Relaxed structures: C2 Ni5Ge3(100) on Fm-3m Cu(110)

2 cells of Ni5Ge3(100) on 9 of Cu(110), with [001] along [1-11]; the film is strained by −1.5% and −1.6% in the plane and +1.9% along its normal. The learned potential PET-MAD placed the film on the substrate, for up to three pairs of terminations. DFT then relaxed up to 6 Å on each side of the interface, with the rest of the substrate held and the rest of the film rigid, and the same atoms of each slab alone.

The strained slab of C2 Ni5Ge3(100) alone (36 Ge and 60 Ni atoms), relaxed in r2SCAN+rVV10:
96
Lattice="-5.0479 3.5694 0 -7.5718 -10.7081 0 0 0 25.92" pbc="T T F"
Ge -6.102 -8.063 6.532
Ge -9.324 -7.313 6.546
Ge -2.316 -2.709 6.532
Ge -5.538 -1.959 6.546
Ni -11.555 -6.835 7.139
Ni -7.769 -1.481 7.139
Ni -7.272 -6.119 7.17
Ni -3.486 -0.764 7.169
Ge -5.126 -5.175 7.399
Ge -1.341 0.179 7.398
Ge -7.968 -3.799 7.507
Ge -4.182 1.555 7.507
Ni -7.891 -8.524 8.047
Ni -9.524 -5.448 8.015
Ni -4.105 -3.17 8.047
Ni -5.738 -0.094 8.015
Ni -10.127 -7.795 8.914
Ni -5.837 -7.128 8.896
Ni -6.34 -2.441 8.914
Ni -2.051 -1.774 8.896
Ni -6.682 -4.869 9.308
Ni -8.783 -2.285 9.301
Ni -2.896 0.485 9.307
Ni -4.997 3.069 9.301
Ge -8.136 -6.725 9.593
Ge -11.22 -5.744 9.634
Ge -4.35 -1.371 9.593
Ge -7.434 -0.39 9.635
Ni -8.52 -8.994 10.417
Ni -9.164 -4.593 10.372
Ni -4.734 -3.64 10.417
Ni -5.378 0.761 10.372
Ge -7.013 -3.322 11.048
Ge -3.227 2.032 11.048
Ge -5.232 -6.159 11.054
Ge -1.446 -0.805 11.054
Ni -11.878 -6.657 11.721
Ni -7.489 -5.808 11.705
Ni -8.093 -1.303 11.721
Ni -3.703 -0.453 11.705
Ge -9.883 -5.55 12.437
Ge -6.098 -0.196 12.437
Ge -7.863 -8.04 12.46
Ge -4.077 -2.686 12.46
Ni -5.459 -4.511 12.674
Ni -8.633 -3.636 12.675
Ni -1.673 0.843 12.674
Ni -4.847 1.718 12.675
Ni -10.371 -7.74 13.378
Ni -5.962 -6.845 13.396
Ni -6.585 -2.386 13.378
Ni -2.176 -1.491 13.396
Ni -8.342 -6.465 14.098
Ni -11.499 -5.618 14.102
Ni -4.556 -1.111 14.098
Ni -7.713 -0.264 14.102
Ge -4.057 -5.646 14.329
Ge -7.08 -4.562 14.33
Ge -0.271 -0.292 14.329
Ge -3.294 0.792 14.33
Ni -8.873 -8.889 15.007
Ni -9.409 -4.284 15.021
Ni -5.088 -3.535 15.007
Ni -5.623 1.07 15.021
Ge -6.627 -7.464 15.695
Ge -10.017 -6.902 15.691
Ge -2.841 -2.11 15.695
Ge -6.231 -1.548 15.691
Ni -7.213 -10.08 16.415
Ni -7.733 -5.47 16.412
Ni -3.427 -4.726 16.415
Ni -3.947 -0.116 16.412
Ni -8.362 -7.796 17.166
Ni -10.267 -5.161 17.169
Ge -5.7 -4.489 17.21
Ge -8.722 -3.406 17.22
Ni -4.576 -2.442 17.166
Ni -6.481 0.193 17.169
Ge -1.914 0.865 17.21
Ge -4.936 1.948 17.22
Ni -10.674 -7.415 18.128
Ni -6.355 -6.673 18.12
Ni -6.888 -2.061 18.128
Ni -2.569 -1.319 18.12
Ni -4.288 -5.485 18.851
Ni -7.298 -4.41 18.851
Ni -0.502 -0.131 18.851
Ni -3.512 0.944 18.851
Ge -8.612 -6.348 19.046
Ge -4.826 -0.994 19.046
Ge -6.672 -8.961 19.052
Ge -2.886 -3.607 19.052
Ni -8.971 -8.642 19.344
Ni -9.673 -4.285 19.344
Ni -5.185 -3.288 19.344
Ni -5.887 1.069 19.344
